Relaxed structures: P63mc GaN(10-10) on P21 Te2O5(001)

3 cells of GaN(10-10) on 2 of Te2O5(001), with [0001] along [100]; the film is strained by +3.6% and −1.9% in the plane and −0.1% along its normal. The learned potential PET-MAD placed the film on the substrate, for up to three pairs of terminations. DFT then relaxed up to 6 Å on each side of the interface, with the rest of the substrate held and the rest of the film rigid, and the same atoms of each slab alone.

The interface (42 Ga, 42 N, 60 O and 24 Te atoms), relaxed in r2SCAN+rVV10:
168
Lattice="0 5.3706 0 -9.3615 0 0 0 0 56" pbc="T T F"
O -7.599 0.84 7.117
O -2.918 0.84 7.117
Te -9.09 1.297 8.003
Te -4.409 1.297 8.003
O -8.411 2.681 9.23
O -3.73 2.681 9.23
O -8.939 5.297 9.384
O -4.258 5.297 9.384
O -6.363 1.237 10.202
O -1.682 1.237 10.202
O -6.292 3.908 10.239
O -1.611 3.908 10.239
Te -7.532 2.623 10.914
Te -2.852 2.623 10.914
Te -5.209 5.284 11.062
Te -0.529 5.284 11.062
O -8.628 3.983 11.734
O -3.947 3.983 11.734
O -8.686 1.296 11.759
O -4.005 1.296 11.759
O -6.567 2.541 12.574
O -1.886 2.541 12.574
O -6.036 5.239 12.755
O -1.356 5.239 12.755
Te -7.012 1.25 13.935
Te -2.331 1.25 13.935
O -5.369 1.565 14.771
O -0.688 1.565 14.771
O -7.709 2.97 14.869
O -3.029 2.97 14.869
Te -9.352 3.286 15.705
Te -4.672 3.286 15.705
O -8.377 4.667 16.885
O -3.696 4.667 16.885
O -8.923 2.013 17.068
O -4.242 2.013 17.068
O -6.311 0.617 17.906
O -1.63 0.617 17.906
O -6.297 3.296 17.868
O -1.616 3.296 17.868
Te -7.526 4.66 18.537
Te -2.845 4.66 18.537
Te -5.186 1.944 18.73
Te -0.505 1.944 18.73
O -8.651 0.617 19.361
O -3.97 0.617 19.361
O -8.637 3.308 19.399
O -3.957 3.308 19.399
O -6.583 4.591 20.2
O -1.902 4.591 20.2
O -6.036 1.937 20.383
O -1.356 1.937 20.383
Te -7.012 3.318 21.562
Te -2.331 3.318 21.562
O -5.369 3.634 22.398
O -0.688 3.634 22.398
O -7.709 5.039 22.496
O -3.029 5.039 22.496
Te -9.352 5.354 23.332
Te -4.672 5.354 23.332
O -8.347 1.355 24.505
O -3.694 1.341 24.56
O -8.951 4.046 24.662
O -4.26 4.065 24.696
O -6.421 5.189 25.514
O -1.764 5.188 25.547
O -6.215 2.548 25.585
O -1.558 2.524 25.594
Te -7.542 1.286 26.191
Te -2.885 1.269 26.249
Te -0.51 3.942 26.329
Te -5.186 3.962 26.38
O -8.833 0.046 26.972
O -3.875 2.736 27.017
O -8.546 2.752 26.972
O -4.103 0.022 27.081
O -6.707 1.129 27.836
O -1.957 1.237 27.9
O -1.209 3.916 28.136
O -5.908 3.876 28.177
Te -7.097 5.028 29.207
Te -1.678 5.315 29.37
O -0.245 1.105 29.764
O -6.03 0.909 30.087
N -6.754 3.947 31.262
N -0.566 3.996 31.292
Ga -0.45 2.071 31.4
Ga -6.658 2.021 31.469
N -3.615 3.962 31.47
Ga -3.623 2.153 31.738
Ga -8.338 4.672 32.205
Ga -5.19 4.701 32.206
N -8.264 1.302 32.293
N -2.019 1.279 32.289
Ga -2.071 4.638 32.339
N -5.145 1.304 32.452
Ga -8.278 2.001 34.122
N -8.297 3.992 34.073
N -5.194 4.004 34.119
Ga -5.174 2.03 34.231
Ga -2.025 1.995 34.171
N -2.041 3.977 34.171
Ga -6.741 4.685 35.04
N -6.745 1.303 35.082
N -3.589 1.301 35.083
N -0.468 1.296 35.06
Ga -3.629 4.681 35.051
Ga -0.473 4.677 35.055
Ga -6.73 2.004 36.886
Ga -3.609 2.004 36.886
Ga -0.489 2.004 36.886
N -6.73 3.991 36.88
N -3.609 3.991 36.88
N -0.489 3.991 36.88
N -8.29 1.306 37.816
N -5.17 1.306 37.816
N -2.049 1.306 37.816
Ga -8.29 4.689 37.81
Ga -5.169 4.689 37.81
Ga -2.049 4.689 37.81
Ga -8.29 2.004 39.639
Ga -5.17 2.004 39.639
Ga -2.049 2.004 39.639
N -8.29 3.991 39.633
N -5.169 3.991 39.633
N -2.049 3.991 39.633
N -6.73 1.306 40.569
N -3.609 1.306 40.569
N -0.489 1.306 40.569
Ga -6.729 4.689 40.563
Ga -3.609 4.689 40.563
Ga -0.488 4.689 40.563
Ga -6.73 2.004 42.392
Ga -3.609 2.004 42.392
Ga -0.489 2.004 42.392
N -6.73 3.991 42.385
N -3.609 3.991 42.385
N -0.489 3.991 42.385
N -8.29 1.306 43.322
N -5.17 1.306 43.322
N -2.049 1.306 43.322
Ga -8.29 4.689 43.316
Ga -5.169 4.689 43.316
Ga -2.049 4.689 43.316
N -8.291 3.985 45.142
N -5.17 3.985 45.142
N -2.05 3.985 45.142
Ga -8.289 1.988 45.155
Ga -5.169 1.988 45.155
Ga -2.048 1.988 45.155
Ga -6.731 4.713 46.015
Ga -3.61 4.713 46.015
Ga -0.49 4.713 46.015
N -6.73 1.312 46.071
N -3.609 1.312 46.071
N -0.489 1.312 46.071
N -6.73 3.971 47.915
N -3.61 3.971 47.915
N -0.489 3.971 47.915
Ga -6.729 1.985 47.984
Ga -3.608 1.985 47.984
Ga -0.488 1.985 47.984
Ga -8.29 4.871 48.517
Ga -5.17 4.871 48.517
Ga -2.049 4.871 48.517
N -8.29 1.295 48.778
N -5.169 1.295 48.778
N -2.049 1.295 48.778

The strained slab of P63mc GaN(10-10) alone (42 Ga and 42 N atoms), relaxed in r2SCAN+rVV10:
84
Lattice="0 5.3706 0 -9.3615 0 0 0 0 30.72" pbc="T T F"
N -6.71 3.918 6.689
N -3.59 3.918 6.689
N -0.469 3.918 6.689
Ga -6.71 2.122 6.936
Ga -3.59 2.122 6.936
Ga -0.469 2.122 6.936
N -8.271 1.225 7.546
N -5.15 1.225 7.546
N -2.03 1.225 7.546
Ga -8.27 4.609 7.473
Ga -5.15 4.609 7.473
Ga -2.03 4.61 7.473
Ga -8.27 1.97 9.44
Ga -5.15 1.97 9.44
Ga -2.03 1.97 9.44
N -8.271 3.941 9.395
N -5.15 3.941 9.395
N -2.029 3.94 9.395
N -6.71 1.246 10.32
N -3.59 1.246 10.319
N -0.469 1.246 10.319
Ga -6.71 4.618 10.302
Ga -3.59 4.618 10.302
Ga -0.469 4.619 10.302
Ga -6.711 1.951 12.145
Ga -3.591 1.951 12.145
Ga -0.47 1.951 12.145
N -6.711 3.938 12.138
N -3.59 3.938 12.138
N -0.47 3.938 12.138
N -8.271 1.253 13.075
N -5.151 1.253 13.075
N -2.03 1.253 13.075
Ga -8.271 4.636 13.069
Ga -5.151 4.636 13.069
Ga -2.03 4.636 13.069
Ga -8.271 1.951 14.898
Ga -5.151 1.951 14.898
Ga -2.03 1.951 14.898
N -8.271 3.938 14.891
N -5.151 3.938 14.891
N -2.03 3.938 14.891
N -6.711 1.253 15.828
N -3.591 1.253 15.828
N -0.47 1.253 15.828
Ga -6.711 4.636 15.821
Ga -3.59 4.636 15.821
Ga -0.47 4.636 15.821
N -6.711 3.938 17.644
N -3.59 3.938 17.644
N -0.47 3.938 17.644
Ga -6.711 1.951 17.651
Ga -3.591 1.951 17.651
Ga -0.47 1.951 17.651
N -8.271 1.253 18.581
N -5.151 1.253 18.581
N -2.03 1.253 18.581
Ga -8.271 4.636 18.574
Ga -5.151 4.636 18.574
Ga -2.03 4.636 18.574
Ga -8.271 1.936 20.414
Ga -5.15 1.936 20.414
Ga -2.03 1.936 20.414
N -8.272 3.932 20.401
N -5.152 3.932 20.401
N -2.031 3.932 20.401
N -6.711 1.26 21.329
N -3.591 1.26 21.329
N -0.47 1.26 21.329
Ga -6.712 4.66 21.273
Ga -3.591 4.66 21.273
Ga -0.471 4.66 21.273
Ga -6.71 1.933 23.243
Ga -3.59 1.933 23.243
Ga -0.469 1.933 23.243
N -6.711 3.919 23.174
N -3.591 3.919 23.174
N -0.47 3.919 23.174
Ga -8.272 4.818 23.776
Ga -5.151 4.818 23.776
Ga -2.031 4.818 23.776
N -8.271 1.243 24.037
N -5.151 1.243 24.037
N -2.03 1.243 24.037
